Relaxed point defects in CdGa4As4S (R3m)

Each is one defect in a periodic cell, named by the atoms that it adds and removes. Nearby atoms may have rearranged, and its site needn't be the most stable one. Unless it was free, the lattice is the bulk crystal's, which may come from another functional.

One interstitial Ga atom (As28Cd7Ga29S7, charge +3), relaxed in r2SCAN+rVV10:
71
Lattice="-8.0071 -6.9344 0 2.0018 -10.4015 0 0 -2.3115 16.5277" pbc="T T T"
Ga -5.997 -5.759 1.502
As -1.985 -10.384 2.429
As -5.976 -17.292 2.523
As -3.994 -13.886 2.522
As -6.042 -10.408 2.471
As -4.017 -6.922 2.546
As 0.013 -6.883 2.475
As -1.974 -3.487 2.469
Ga -0.112 -11.648 3.346
Ga -3.998 -11.378 3.346
Ga -1.843 -8.148 3.343
Ga -6.069 -14.961 3.432
Ga -5.993 -8.177 3.428
Ga -3.91 -4.584 3.438
Ga 0.008 -4.62 3.377
As -6.001 -15.007 5.839
As -3.997 -11.571 5.765
As 0.039 -11.528 5.763
As -6.005 -8.083 5.832
As -2.016 -8.067 5.767
As -3.991 -4.604 5.841
As -0.001 -4.613 5.798
Ga -3.985 -16.175 6.613
Ga -6.003 -12.694 6.609
Ga -1.963 -12.688 6.58
Ga -3.988 -9.255 6.582
Ga 0.003 -9.231 6.591
Ga -1.979 -5.772 6.611
Ga 0.017 -2.318 6.611
As -3.989 -16.171 9.046
As -5.99 -12.699 9.046
As -1.979 -12.7 9.021
As -3.989 -9.246 9.027
As 0.008 -9.237 9.034
As -1.993 -5.78 9.048
As 0.011 -2.297 9.045
Ga -5.982 -17.329 9.825
Ga -3.973 -13.859 9.815
Ga -5.984 -10.39 9.828
Ga -1.98 -10.402 9.821
Ga -3.986 -6.942 9.825
Ga 0.023 -6.932 9.823
Ga -1.977 -3.471 9.818
As -5.99 -17.323 12.293
As -3.989 -13.855 12.271
As -5.991 -10.401 12.295
As -1.985 -10.396 12.272
As -3.98 -6.935 12.294
As 0.014 -6.925 12.277
As -1.992 -3.463 12.269
Ga -5.98 -15.011 13.037
Ga -1.983 -15.019 13.025
Ga -3.969 -11.556 13.035
Ga 0.023 -11.562 13.025
Ga -5.978 -8.093 13.008
Ga -1.963 -8.101 13.043
Ga 0.012 -4.624 13.036
S -1.939 -15.004 15.341
S -0.011 -11.513 15.341
S -6.019 -14.986 15.351
S -4.002 -11.591 15.352
S -1.954 -8.08 15.358
S 0.001 -4.648 15.352
S -5.984 -8.072 15.464
Cd -3.982 -15.998 16.343
Cd 1.883 -12.777 16.336
Cd -6.006 -12.694 16.423
Cd -1.978 -12.704 16.374
Cd -3.853 -9.328 16.366
Cd 0.033 -9.233 16.427
Cd -1.99 -5.795 16.42

One interstitial Ga atom (As28Cd7Ga29S7, charge +1), relaxed in r2SCAN+rVV10:
71
Lattice="-8.0071 -6.9344 0 2.0018 -10.4015 0 0 -2.3115 16.5277" pbc="T T T"
Ga -6.014 -5.79 1.488
As -3.999 -13.77 2.521
As -6.037 -10.394 2.502
As -2.022 -10.412 2.518
As 1.888 -10.434 2.549
As -3.908 -6.988 2.538
As -0.002 -6.91 2.503
As -1.992 -3.467 2.496
Ga -6.039 -14.987 3.346
Ga -6.007 -8.126 3.348
Ga -3.943 -4.612 3.344
Ga -0.004 -4.619 3.332
Ga -0.105 -11.611 3.395
Ga -4.027 -11.464 3.387
Ga -1.888 -8.143 3.389
As -6.009 -15.02 5.784
As -0.02 -11.562 5.818
As -4.008 -11.547 5.814
As -6.01 -8.085 5.785
As -1.993 -8.092 5.814
As -4.008 -4.618 5.783
As -0.003 -4.617 5.771
Ga -3.996 -16.182 6.578
Ga -6.007 -12.713 6.582
Ga -2.004 -12.722 6.613
Ga -3.997 -9.243 6.599
Ga 0.01 -9.249 6.599
Ga -1.987 -5.773 6.577
Ga 0.006 -2.318 6.58
As -4.006 -16.18 9.025
As -6.01 -12.719 9.027
As -4.009 -9.238 9.041
As -0.002 -9.246 9.039
As -2 -5.773 9.022
As 0.003 -2.311 9.027
As -2.009 -12.718 9.054
Ga -6.001 -17.341 9.819
Ga -4.002 -13.878 9.833
Ga -5.997 -10.414 9.821
Ga -1.998 -10.405 9.829
Ga -3.989 -6.929 9.82
Ga 0.006 -6.94 9.825
Ga -1.988 -3.473 9.826
As -6.011 -17.33 12.266
As -4.006 -13.876 12.285
As -6.001 -10.417 12.267
As -2.002 -10.402 12.284
As -3.994 -6.927 12.267
As -0.002 -6.936 12.277
As -1.999 -3.467 12.281
Ga -5.996 -8.098 12.987
Ga 0.012 -4.631 13.05
Ga -6 -15.03 13.057
Ga -1.989 -15.03 13.052
Ga -3.99 -11.571 13.051
Ga 0.012 -11.562 13.052
Ga -1.992 -8.095 13.051
S -6.017 -8.084 15.296
S -6.04 -15.009 15.36
S -1.971 -15.005 15.356
S -4.008 -11.588 15.359
S -0.035 -11.533 15.36
S -1.988 -8.068 15.357
S 0.002 -4.642 15.354
Cd -4.005 -16.067 16.382
Cd 1.899 -12.761 16.401
Cd -3.921 -9.299 16.392
Cd -2 -5.774 16.45
Cd -6.011 -12.708 16.453
Cd -2.003 -12.715 16.465
Cd -0.009 -9.242 16.456

One interstitial Ga atom (As28Cd7Ga29S7, charge +2, atomic moments summing to 0.7 μB), relaxed in r2SCAN+rVV10:
71
Lattice="-8.0071 -6.9344 0 2.0018 -10.4015 0 0 -2.3115 16.5277" pbc="T T T"
Ga -6.016 -5.781 1.533
As -6.061 -17.338 2.543
As -4.008 -13.828 2.52
As -6.045 -10.409 2.483
As -2.012 -10.408 2.477
As -3.968 -6.959 2.54
As -0.008 -6.903 2.491
As -1.987 -3.48 2.482
Ga -6.066 -14.975 3.399
Ga -0.111 -11.634 3.376
Ga -4.022 -11.433 3.371
Ga -6.004 -8.163 3.394
Ga -1.88 -8.156 3.372
Ga -3.931 -4.599 3.393
Ga -0.004 -4.623 3.358
As -6.012 -15.016 5.817
As -4.009 -11.561 5.794
As -0.001 -11.55 5.795
As -6.016 -8.089 5.812
As -2.01 -8.085 5.794
As -4.007 -4.618 5.812
As -0.008 -4.619 5.786
Ga -3.998 -16.183 6.594
Ga -6.01 -12.705 6.597
Ga -1.993 -12.712 6.598
Ga -3.999 -9.251 6.59
Ga 0 -9.246 6.597
Ga -1.989 -5.778 6.592
Ga 0.002 -2.323 6.595
As -4.007 -16.18 9.033
As -6.009 -12.71 9.036
As -2.003 -12.712 9.037
As -4.006 -9.245 9.032
As -0.004 -9.245 9.037
As -2.004 -5.779 9.033
As 0 -2.309 9.034
Ga -6 -17.341 9.82
Ga -3.997 -13.873 9.819
Ga -5.996 -10.404 9.825
Ga -1.997 -10.406 9.824
Ga -3.995 -6.938 9.82
Ga 0.007 -6.94 9.824
Ga -1.99 -3.475 9.82
As -6.008 -17.328 12.276
As -4.002 -13.869 12.274
As -6.002 -10.41 12.281
As -1.999 -10.403 12.278
As -3.998 -6.934 12.277
As -0.002 -6.935 12.277
As -2.002 -3.468 12.274
Ga -5.995 -15.023 13.045
Ga -1.991 -15.029 13.039
Ga -3.986 -11.567 13.044
Ga 0.012 -11.565 13.042
Ga -5.998 -8.098 13.007
Ga -1.99 -8.1 13.046
Ga 0.006 -4.631 13.042
S -6.038 -15.002 15.355
S -1.965 -15.008 15.35
S -4.011 -11.589 15.357
S -0.028 -11.528 15.354
S -6.011 -8.082 15.368
S -1.981 -8.076 15.357
S -0.005 -4.645 15.353
Cd -4.003 -16.048 16.357
Cd 1.892 -12.767 16.372
Cd -6.015 -12.705 16.434
Cd -1.999 -12.712 16.422
Cd -3.907 -9.308 16.373
Cd 0.002 -9.241 16.44
Cd -2.002 -5.785 16.433

S in place of one Ga atom (As28Cd7Ga27S8, charge +3), relaxed in r2SCAN+rVV10:
70
Lattice="-8.0071 -6.9344 0 2.0018 -10.4015 0 0 -2.3115 16.5277" pbc="T T T"
As -5.988 -17.312 2.522
As -4.036 -13.873 2.514
As -2.047 -10.474 2.459
As -6.066 -10.34 2.453
As -3.926 -6.919 2.463
As -0.039 -6.941 2.52
As -2.019 -3.44 2.453
S -5.987 -15.032 3.333
Ga -0.055 -11.566 3.391
Ga -4.083 -11.49 3.382
Ga -2.02 -8.212 3.388
Ga -5.883 -8.072 3.385
Ga -3.943 -4.67 3.384
Ga -0.002 -4.573 3.374
As -6.006 -15.013 5.823
As -0.009 -11.565 5.805
As -4.005 -11.532 5.798
As -6.003 -8.097 5.801
As -2.025 -8.076 5.804
As -3.983 -4.598 5.802
As -0.035 -4.595 5.793
Ga -3.923 -16.211 6.583
Ga -2.009 -12.706 6.621
Ga -6.017 -12.622 6.576
Ga -0.058 -9.276 6.586
Ga -3.997 -9.24 6.632
Ga -1.992 -5.777 6.627
Ga 0.004 -2.298 6.62
As -4.027 -16.17 9.03
As -6.013 -12.741 9.021
As 0.02 -9.228 9.034
As -0.005 -2.315 9.05
As -2.002 -12.71 9.05
As -4.008 -9.244 9.054
As -2.007 -5.775 9.056
Ga -5.999 -17.349 9.847
Ga -3.992 -13.87 9.833
Ga -6 -10.415 9.821
Ga -1.988 -10.401 9.823
Ga -4.002 -6.938 9.832
Ga 0.001 -6.931 9.851
Ga -1.998 -3.474 9.854
As -6.002 -17.334 12.299
As -4.007 -13.869 12.281
As -6.002 -10.415 12.273
As -1.988 -10.392 12.277
As -4.003 -6.939 12.286
As 0.007 -6.924 12.301
As -2.015 -3.471 12.305
Ga -3.982 -11.562 13.037
Ga -5.99 -8.108 13.037
Ga -5.993 -15.027 13.056
Ga -2.008 -15.043 13.058
Ga 0.01 -11.564 13.052
Ga -1.98 -8.094 13.055
Ga 0.009 -4.613 13.059
S -3.996 -11.552 15.344
S -2.038 -15.051 15.377
S -6.007 -15.002 15.373
S -0.018 -11.569 15.371
S -5.977 -8.118 15.356
S -1.962 -8.09 15.374
S -0.007 -4.584 15.377
Cd -6 -19.596 16.383
Cd -4.049 -16.222 16.371
Cd -6 -12.682 16.381
Cd -2.022 -12.733 16.39
Cd -3.963 -9.258 16.392
Cd 0.04 -9.27 16.393
Cd -2.004 -5.772 16.379

S in place of one Ga atom (As28Cd7Ga27S8, charge +1), relaxed in r2SCAN+rVV10:
70
Lattice="-8.0071 -6.9344 0 2.0018 -10.4015 0 0 -2.3115 16.5277" pbc="T T T"
As -6.032 -17.428 2.465
As -3.922 -13.835 2.469
As -6.026 -10.384 2.493
As -2.035 -10.409 2.493
As -4.012 -6.915 2.516
As -0.093 -6.912 2.485
As -1.975 -3.412 2.491
S -5.967 -15.036 3.3
Ga -4.029 -11.522 3.339
Ga -5.984 -8.084 3.343
Ga -2.046 -8.13 3.343
Ga -3.95 -4.621 3.334
Ga 0 -4.595 3.329
Ga -0.05 -11.529 3.371
As -4.013 -11.552 5.78
As -0.014 -11.56 5.799
As -6.013 -8.094 5.782
As -2.013 -8.091 5.783
As -3.994 -4.612 5.779
As -0.013 -4.616 5.773
As -6.004 -15.033 5.881
Ga -3.956 -16.203 6.585
Ga -6.009 -12.686 6.586
Ga -2.01 -12.717 6.597
Ga -4.001 -9.25 6.591
Ga -0.026 -9.268 6.598
Ga -1.991 -5.785 6.586
Ga 0.004 -2.314 6.588
As -4.003 -16.177 9.036
As -6.009 -12.714 9.036
As -2.006 -12.712 9.042
As -4.008 -9.244 9.036
As -0.002 -9.241 9.045
As -2.003 -5.777 9.035
As -0.002 -2.309 9.036
Ga -5.996 -17.341 9.834
Ga -3.996 -13.872 9.839
Ga -5.997 -10.405 9.835
Ga -2 -10.404 9.84
Ga -3.991 -6.938 9.837
Ga 0.007 -6.937 9.841
Ga -1.994 -3.473 9.836
As -6.003 -17.339 12.292
As -4.006 -13.87 12.292
As -5.997 -10.408 12.288
As -1.997 -10.399 12.292
As -4 -6.936 12.291
As 0.003 -6.933 12.293
As -2.001 -3.47 12.29
Ga -5.996 -15.033 13.068
Ga -1.993 -15.032 13.065
Ga -3.985 -11.566 13.069
Ga 0.01 -11.565 13.064
Ga -5.991 -8.103 13.06
Ga -1.989 -8.093 13.07
Ga 0.016 -4.627 13.062
S -6.006 -15.01 15.374
S -2.001 -15.025 15.368
S -4.001 -11.55 15.371
S -0.016 -11.553 15.37
S -5.985 -8.101 15.366
S -2 -8.079 15.373
S 0 -4.611 15.363
Cd -6.005 -19.621 16.395
Cd -4.011 -16.191 16.401
Cd -6.006 -12.694 16.436
Cd -2.01 -12.72 16.438
Cd 0.007 -9.243 16.424
Cd -1.996 -5.77 16.436
Cd -3.983 -9.252 16.461

S in place of one Ga atom (As28Cd7Ga27S8, charge +2, atomic moments summing to 0.5 μB), relaxed in r2SCAN+rVV10:
70
Lattice="-8.0071 -6.9344 0 2.0018 -10.4015 0 0 -2.3115 16.5277" pbc="T T T"
As -6.007 -17.369 2.489
As -3.987 -13.854 2.486
As -6.049 -10.361 2.473
As -2.046 -10.446 2.479
As -3.968 -6.918 2.493
As -0.074 -6.92 2.487
As -2 -3.424 2.476
S -5.971 -15.037 3.311
Ga -4.065 -11.506 3.365
Ga -0.051 -11.543 3.381
Ga -2.027 -8.173 3.366
Ga -5.933 -8.078 3.367
Ga -3.952 -4.642 3.356
Ga -0.003 -4.586 3.351
As -0.011 -11.564 5.802
As -4.007 -11.54 5.793
As -6.006 -8.096 5.795
As -2.017 -8.086 5.795
As -3.988 -4.606 5.787
As -0.021 -4.607 5.783
As -5.999 -15.026 5.876
Ga -3.934 -16.209 6.59
Ga -6.008 -12.656 6.582
Ga -2.008 -12.714 6.609
Ga -0.04 -9.274 6.593
Ga -3.997 -9.244 6.617
Ga -1.991 -5.781 6.605
Ga 0.005 -2.307 6.604
As -4.014 -16.174 9.036
As -6.01 -12.724 9.029
As -2.005 -12.712 9.046
As -4.008 -9.242 9.05
As 0.008 -9.234 9.04
As -2.003 -5.776 9.045
As -0.004 -2.311 9.043
Ga -5.999 -17.345 9.84
Ga -3.995 -13.871 9.837
Ga -5.999 -10.409 9.829
Ga -1.995 -10.404 9.831
Ga -3.994 -6.935 9.834
Ga 0.006 -6.933 9.845
Ga -1.996 -3.474 9.845
As -6.003 -17.336 12.294
As -4.006 -13.868 12.287
As -5.999 -10.408 12.281
As -1.994 -10.395 12.283
As -4.001 -6.937 12.287
As 0.004 -6.93 12.295
As -2.007 -3.472 12.298
Ga -5.991 -8.104 13.047
Ga -5.994 -15.029 13.059
Ga -2.001 -15.037 13.061
Ga -3.984 -11.562 13.054
Ga 0.01 -11.564 13.055
Ga -1.985 -8.093 13.061
Ga 0.013 -4.622 13.059
S -6.007 -15.004 15.371
S -2.02 -15.039 15.373
S -0.018 -11.563 15.367
S -3.997 -11.55 15.358
S -5.981 -8.111 15.36
S -1.984 -8.083 15.372
S -0.005 -4.6 15.368
Cd -6.002 -19.611 16.386
Cd -4.033 -16.209 16.381
Cd -6.002 -12.687 16.408
Cd -2.016 -12.727 16.415
Cd -3.974 -9.254 16.429
Cd 0.021 -9.257 16.398
Cd -2.001 -5.771 16.41

Cd in place of one S atom (As28Cd8Ga28S6, charge +2), relaxed in r2SCAN+rVV10:
70
Lattice="-8.0071 -6.9344 0 2.0018 -10.4015 0 0 -2.3115 16.5277" pbc="T T T"
Cd -3.685 -14.053 0.1
Cd -6.005 -10.038 0.12
Cd -0.317 -7.109 0.111
As -6.015 -17.35 2.521
As -1.997 -10.394 2.512
As -4.016 -6.938 2.506
As -2.028 -3.462 2.519
As -4.025 -13.864 2.599
As -6.015 -10.406 2.615
As -0.009 -6.932 2.606
Ga -6.009 -15.07 3.342
Ga -0.001 -11.563 3.327
Ga -3.967 -11.543 3.338
Ga -2.027 -8.109 3.343
Ga -3.988 -4.65 3.336
Ga -0.036 -4.612 3.343
Ga -6.001 -8.069 3.353
As -6.014 -15.028 5.784
As -4.003 -11.552 5.78
As -0.009 -11.554 5.771
As -6.014 -8.085 5.793
As -2.016 -8.089 5.782
As -4.007 -4.622 5.781
As -0.011 -4.622 5.781
Ga -3.996 -16.182 6.574
Ga -5.998 -12.717 6.557
Ga -1.993 -12.718 6.568
Ga -0.002 -9.253 6.566
Ga -4.004 -9.25 6.575
Ga -1.997 -5.788 6.57
Ga -0.005 -2.314 6.565
As -4.002 -16.178 9.025
As -6.004 -12.707 9.015
As -1.988 -12.706 9.02
As -4.003 -9.243 9.025
As -0.008 -9.241 9.022
As -2.018 -5.77 9.024
As 0.002 -2.323 9.018
Ga -6.001 -17.348 9.77
Ga -3.987 -13.866 9.783
Ga -5.991 -10.405 9.809
Ga -1.996 -10.403 9.813
Ga -3.997 -6.942 9.815
Ga 0.006 -6.933 9.78
Ga -1.989 -3.473 9.82
As -6.005 -17.377 12.252
As -3.959 -13.839 12.261
As -6.007 -10.387 12.268
As -2.008 -10.413 12.273
As -3.989 -6.937 12.276
As -0.04 -6.912 12.265
As -1.999 -3.466 12.283
Ga -5.991 -15.028 12.728
Ga 0.024 -4.609 13.049
Ga -1.974 -15.048 13.054
Ga -0.009 -11.563 13.053
Ga -4.013 -11.541 13.054
Ga -5.972 -8.089 13.051
Ga -2 -8.126 13.055
Cd -6.002 -15.023 15.446
S -2.001 -15.003 15.358
S -3.997 -11.582 15.36
S 0.023 -11.544 15.357
S -6.044 -8.098 15.356
S -2.01 -8.082 15.362
S 0.001 -4.641 15.356
Cd -1.984 -12.712 16.476
Cd -4.026 -9.255 16.452
Cd -1.991 -5.776 16.48
Cd -0.024 -2.325 16.486

Cd in place of one S atom (As28Cd8Ga28S6, charge -2), loosely relaxed in r2SCAN+rVV10:
70
Lattice="-8.0071 -6.9344 0 2.0018 -10.4015 0 0 -2.3115 16.5277" pbc="T T T"
Cd -3.784 -13.643 0.044
Cd -0.334 -6.006 0.248
As -5.968 -17.365 2.455
As -5.953 -10.455 2.494
As -1.967 -10.429 2.488
As -3.974 -7.003 2.48
As -1.94 -3.53 2.486
As -3.88 -13.917 2.615
As -0.013 -7.015 2.608
Ga -5.936 -15.063 3.27
Ga -3.955 -11.599 3.328
Ga 0.052 -11.603 3.256
Ga -5.968 -8.156 3.283
Ga -3.908 -4.704 3.335
Ga 0.084 -4.689 3.348
Ga -1.989 -8.16 3.373
As -5.992 -15.054 5.743
As 0.028 -11.578 5.724
As -5.993 -8.115 5.748
As -3.977 -11.571 5.786
As -2.02 -8.129 5.818
As -3.951 -4.664 5.783
As 0.012 -4.661 5.783
Ga -3.973 -16.205 6.546
Ga 0.026 -2.356 6.535
Ga -5.976 -12.749 6.568
Ga -1.953 -12.742 6.552
Ga -4.005 -9.279 6.623
Ga 0.016 -9.281 6.566
Ga -1.97 -5.818 6.608
As -4.021 -16.195 8.983
As -6.011 -12.749 9.023
As -1.983 -12.725 9.002
As -0.007 -9.268 9.024
As -2.02 -5.79 9.039
As 0.009 -2.367 8.965
As -4.024 -9.261 9.066
Ga -5.996 -17.414 9.754
Ga -3.979 -13.89 9.807
Ga -6.005 -10.448 9.847
Ga -0.018 -6.952 9.848
Ga -4.025 -6.932 9.829
Ga -1.983 -3.476 9.834
Ga -2 -10.428 9.855
As -5.994 -17.34 12.149
As -4.037 -13.901 12.232
As -0.003 -13.838 12.289
As -6.006 -10.419 12.292
As -2.035 -10.422 12.314
As -4.029 -6.909 12.268
As -0.034 -6.927 12.271
Ga -6.03 -15.049 13.112
Ga -2.008 -14.994 13.062
Ga -4.022 -11.634 13.103
Ga 0.046 -11.507 13.055
Ga -6.019 -8.098 13.055
Ga -2.031 -8.092 13.058
Ga -0.008 -4.624 13.088
S -2.404 -8.115 15.322
S -5.965 -8.043 15.35
Cd -6.116 -15.968 15.432
S -1.826 -14.823 15.359
S -4.196 -11.897 15.396
S 0.085 -11.144 15.358
S 0.076 -4.53 15.369
Cd -6.286 -13.361 16.441
Cd 1.966 -12.585 16.374
Cd -1.907 -12.463 16.421
Cd -4.241 -9.575 16.41
Cd -1.934 -5.76 16.388

Cd in place of one S atom (As28Cd8Ga28S6, charge +1, atomic moments summing to 0.5 μB), relaxed in r2SCAN+rVV10:
70
Lattice="-8.0071 -6.9344 0 2.0018 -10.4015 0 0 -2.3115 16.5277" pbc="T T T"
Cd -3.734 -14.02 0.101
Cd -6.024 -10.125 0.14
Cd -0.247 -7.055 0.131
As -6.015 -17.341 2.511
As -2.002 -10.394 2.5
As -4.021 -6.935 2.498
As -2.023 -3.462 2.505
As -4.017 -13.866 2.611
As -6.016 -10.382 2.648
As -0.033 -6.942 2.64
Ga -6.013 -15.06 3.343
Ga 0 -11.56 3.314
Ga -3.972 -11.541 3.339
Ga -3.985 -4.645 3.333
Ga -0.031 -4.614 3.343
Ga -6.004 -8.055 3.366
Ga -2.043 -8.115 3.355
As -6.011 -15.029 5.786
As -3.997 -11.553 5.783
As -0.002 -11.549 5.755
As -6.015 -8.077 5.801
As -2.025 -8.092 5.792
As -4.002 -4.62 5.777
As -0.016 -4.623 5.779
Ga -3.991 -16.177 6.58
Ga -5.999 -12.714 6.556
Ga -1.979 -12.713 6.561
Ga -4.008 -9.252 6.585
Ga -0.003 -9.251 6.566
Ga -2.001 -5.786 6.575
Ga -0.005 -2.318 6.562
As -3.999 -16.179 9.021
As -6.003 -12.713 9.007
As -1.979 -12.705 9.006
As -4.008 -9.247 9.031
As -0.008 -9.244 9.015
As -2.014 -5.777 9.023
As 0.004 -2.327 9.006
Ga -5.999 -17.356 9.766
Ga -3.974 -13.862 9.77
Ga -5.995 -10.413 9.813
Ga -1.995 -10.407 9.817
Ga -3.995 -6.942 9.823
Ga 0.006 -6.935 9.792
Ga -1.985 -3.476 9.817
As -6.002 -17.362 12.211
As -3.97 -13.854 12.213
As -0.005 -6.931 12.246
As -6.004 -10.4 12.273
As -2.003 -10.412 12.278
As -3.99 -6.938 12.284
As -1.995 -3.468 12.281
Ga -5.962 -15.043 12.907
Ga -1.991 -15.031 13.039
Ga -4.002 -11.573 13.039
Ga 0.019 -11.556 13.038
Ga -5.996 -8.089 13.031
Ga -1.977 -8.109 13.047
Ga 0.02 -4.635 13.041
S -6.048 -8.08 15.346
S -2.014 -14.998 15.355
S -4.031 -11.598 15.355
S 0.022 -11.515 15.354
S -2.007 -8.099 15.364
S 0.007 -4.641 15.356
Cd -6.023 -15.009 15.479
Cd -4.037 -9.265 16.432
Cd -1.991 -12.693 16.452
Cd 1.977 -12.72 16.466
Cd -1.996 -5.782 16.455

Cd in place of one S atom (As28Cd8Ga28S6, charge -1, atomic moments summing to 0.5 μB), loosely relaxed in r2SCAN+rVV10:
70
Lattice="-8.0071 -6.9344 0 2.0018 -10.4015 0 0 -2.3115 16.5277" pbc="T T T"
Cd -0.325 -6.041 0.324
As -5.989 -17.365 2.46
As -5.993 -10.431 2.507
As -1.99 -10.42 2.48
As -4.007 -6.984 2.49
As -1.961 -3.523 2.488
As -3.952 -13.901 2.555
As -0.051 -7.002 2.674
Ga -5.973 -15.075 3.28
Ga -3.986 -11.581 3.303
Ga 0.029 -11.594 3.257
Ga -5.991 -8.139 3.306
Ga -3.951 -4.677 3.311
Ga -2.04 -8.159 3.385
Ga 0.059 -4.671 3.39
As -5.999 -15.057 5.749
As 0.022 -11.571 5.72
As -3.995 -11.576 5.767
As -6.004 -8.111 5.762
As -2.039 -8.127 5.824
As -0.002 -4.652 5.812
As -3.974 -4.649 5.766
Ga -1.963 -12.728 6.53
Ga 0.016 -2.346 6.549
Ga -3.976 -16.204 6.551
Ga -5.986 -12.752 6.567
Ga -4.018 -9.289 6.618
Ga 0.003 -9.275 6.565
Ga -1.99 -5.813 6.605
As -3.994 -16.206 8.989
As -5.994 -12.754 9.023
As -1.968 -12.727 8.982
As 0.004 -9.274 9.025
As 0.022 -2.369 8.977
As -4.005 -9.276 9.063
As -2.002 -5.799 9.051
Ga -5.981 -17.413 9.74
Ga -3.952 -13.896 9.775
Ga -5.986 -10.452 9.84
Ga -4 -6.953 9.835
Ga -1.973 -3.479 9.826
Ga -1.985 -10.441 9.854
Ga 0.011 -6.966 9.863
As -5.962 -17.379 12.139
As -3.953 -13.892 12.201
As -5.983 -10.433 12.29
As -2.009 -10.44 12.321
As 0.041 -6.973 12.311
As -3.98 -6.935 12.282
As -1.966 -3.447 12.285
Ga -5.881 -15.098 13.023
Ga -1.954 -15.016 13.05
Ga -5.984 -8.114 13.043
Ga -4.005 -11.636 13.105
Ga 0.07 -11.521 13.069
Ga -1.979 -8.119 13.078
Ga 0.022 -4.651 13.068
S -5.996 -8.077 15.345
Cd -6.165 -15.823 15.39
S -1.893 -14.804 15.351
S -4.214 -11.861 15.397
S 0.093 -11.13 15.363
S -2.349 -8.107 15.353
S 0.005 -4.536 15.36
Cd 1.931 -12.601 16.393
Cd -1.918 -12.429 16.417
Cd -4.214 -9.543 16.43
Cd -2.009 -5.74 16.397
Cd -3.732 -16.117 16.508
Cd -6.367 -13.222 16.461

Cd in place of one As atom (As27Cd8Ga28S7, charge +1), relaxed in r2SCAN+rVV10:
70
Lattice="-8.0071 -6.9344 0 2.0018 -10.4015 0 0 -2.3115 16.5277" pbc="T T T"
As -6.025 -10.498 2.448
As -3.862 -6.833 2.443
As -4.106 -14.022 2.512
As -2.187 -10.418 2.502
As -0.098 -6.852 2.491
As -2.022 -3.275 2.536
Cd -6.012 -17.321 2.58
Ga -5.786 -8.156 3.039
Ga -4.115 -11.697 3.343
Ga -2.017 -8.107 3.337
Ga -3.998 -4.556 3.335
Ga -0.081 -4.522 3.327
Ga -6.216 -14.836 3.484
Ga -0.235 -11.386 3.468
As -6.079 -8.045 5.587
As -4.057 -11.561 5.779
As -2.044 -8.063 5.78
As -4.039 -4.593 5.778
As -0.039 -4.599 5.768
As -6.072 -14.988 5.875
As -0.079 -11.531 5.868
Ga -4.025 -16.19 6.543
Ga -4.063 -9.223 6.514
Ga -0.013 -2.285 6.536
Ga -6.048 -12.665 6.633
Ga -2.064 -12.714 6.636
Ga -2.027 -5.751 6.579
Ga -0.065 -9.229 6.651
As -4.021 -16.196 9.006
As -4.024 -9.234 8.994
As -2.006 -5.769 9.028
As 0.002 -2.301 9
As -6.017 -12.699 9.068
As -2.027 -12.715 9.073
As -0.026 -9.241 9.081
Ga -6.009 -17.352 9.832
Ga -4.011 -13.897 9.834
Ga -6 -10.387 9.835
Ga -3.997 -6.932 9.811
Ga 0 -6.931 9.843
Ga -1.989 -3.464 9.825
Ga -2.017 -10.406 9.859
As -5.983 -17.359 12.29
As -3.993 -13.89 12.288
As -5.981 -10.403 12.288
As -1.977 -10.416 12.33
As -3.963 -6.936 12.261
As 0.026 -6.942 12.285
As -1.98 -3.473 12.293
Ga -5.947 -8.095 13.034
Ga -5.974 -15.056 13.056
Ga -1.974 -15.042 13.062
Ga -3.976 -11.583 13.067
Ga 0.052 -11.587 13.123
Ga -1.959 -8.096 13.066
Ga 0.035 -4.642 13.051
S -5.845 -8.063 15.331
S -5.973 -15.093 15.35
S -1.983 -15.05 15.367
S -3.95 -11.592 15.371
S -1.903 -8.075 15.363
S 0.038 -4.735 15.352
S 0.148 -11.657 15.46
Cd -7.707 -9.387 16.317
Cd -5.939 -12.799 16.403
Cd -3.87 -9.275 16.399
Cd 0.053 -9.307 16.442
Cd -3.981 -16.186 16.466
Cd -1.935 -12.754 16.454
Cd -2.001 -5.786 16.489

Cd in place of one As atom (As27Cd8Ga28S7, charge +3), relaxed in r2SCAN+rVV10:
70
Lattice="-8.0071 -6.9344 0 2.0018 -10.4015 0 0 -2.3115 16.5277" pbc="T T T"
As -3.969 -13.905 2.443
As -6.055 -10.46 2.46
As -2.059 -10.412 2.485
As -3.939 -6.884 2.463
As -0.018 -6.918 2.475
As -1.994 -3.51 2.463
Cd -6.022 -17.314 2.589
Ga -4.062 -11.599 3.344
Ga -5.626 -8.3 3.449
Ga -1.975 -8.106 3.368
Ga -3.997 -4.623 3.381
Ga -0.023 -4.607 3.394
Ga -5.995 -14.613 3.462
Ga -0.354 -11.772 3.459
As -6.01 -15.026 5.821
As -4.023 -11.561 5.779
As 0.006 -11.543 5.814
As -6.037 -8.076 5.804
As -2.022 -8.075 5.792
As -3.993 -4.608 5.8
As -0.015 -4.642 5.805
Ga -3.972 -16.161 6.603
Ga -6.006 -12.691 6.632
Ga -2.023 -12.716 6.614
Ga -3.987 -9.264 6.601
Ga -0.027 -9.223 6.607
Ga -2.005 -5.784 6.628
Ga -0.004 -2.35 6.605
As -4.011 -16.179 9.035
As -1.999 -12.707 9.045
As -4.019 -9.242 9.04
As -0.003 -9.242 9.041
As -0.002 -2.304 9.038
As -6.009 -12.711 9.06
As -2.008 -5.776 9.058
Ga -6.001 -17.339 9.834
Ga -3.994 -13.873 9.824
Ga -6.007 -10.401 9.842
Ga -1.998 -10.401 9.824
Ga -4.003 -6.935 9.83
Ga 0.003 -6.939 9.834
Ga -1.988 -3.47 9.837
As -6.004 -17.334 12.292
As -3.996 -13.867 12.271
As -6.002 -10.4 12.297
As -2.01 -10.39 12.277
As -3.992 -6.929 12.28
As 0.002 -6.94 12.281
As -2 -3.46 12.294
Ga -5.986 -15.024 13.034
Ga -1.991 -15.027 13.042
Ga -3.988 -11.569 13.044
Ga 0 -11.552 13.045
Ga -5.983 -8.089 13.037
Ga 0.01 -4.638 13.036
Ga -1.987 -8.092 13.053
S -5.996 -15.012 15.342
S -1.999 -15.033 15.35
S -3.981 -11.57 15.355
S -0.055 -11.515 15.385
S -5.93 -8.068 15.37
S -1.986 -8.096 15.358
S 0.001 -4.692 15.371
Cd 0.006 -2.312 15.994
Cd -4.015 -16.146 16.383
Cd -2.015 -12.763 16.424
Cd -5.955 -12.719 16.401
Cd -3.946 -9.289 16.403
Cd 0.032 -9.191 16.415
Cd -2.041 -5.804 16.4
